Relaxed structures from a DFT study of gaseous IrI4; name: iridium tetraiodide

They can include metastable forms and fragments. An ion may have rearranged or come apart. Learned potentials proposed many of the starting structures.

The neutral form of IrI4 (4 I and 1 Ir atoms, doublet), relaxed in ωB97X-D3(BJ):
5
pbc="F F F"
Ir -0.204 -0.203 0.128
I -0.602 1.71 -1.396
I -0.962 0.727 2.331
I 2.261 -0.073 0.349
I -0.492 -2.162 -1.411

The cation of IrI4 (4 I and 1 Ir atoms, charge +1, singlet), relaxed in ωB97X-D3(BJ):
5
pbc="F F F"
Ir 0.001 0 0
I -0.581 1.851 -1.488
I -1.125 0.298 2.149
I 2.42 -0.043 0.354
I -0.715 -2.106 -1.015

The anion of IrI4 (4 I and 1 Ir atoms, charge -1, triplet), relaxed in ωB97X-D3(BJ):
5
pbc="F F F"
Ir 0 0 0
I -0.266 1.555 -2.022
I 1.292 -1.747 1.36
I 0.637 1.918 1.577
I -1.663 -1.725 -0.914
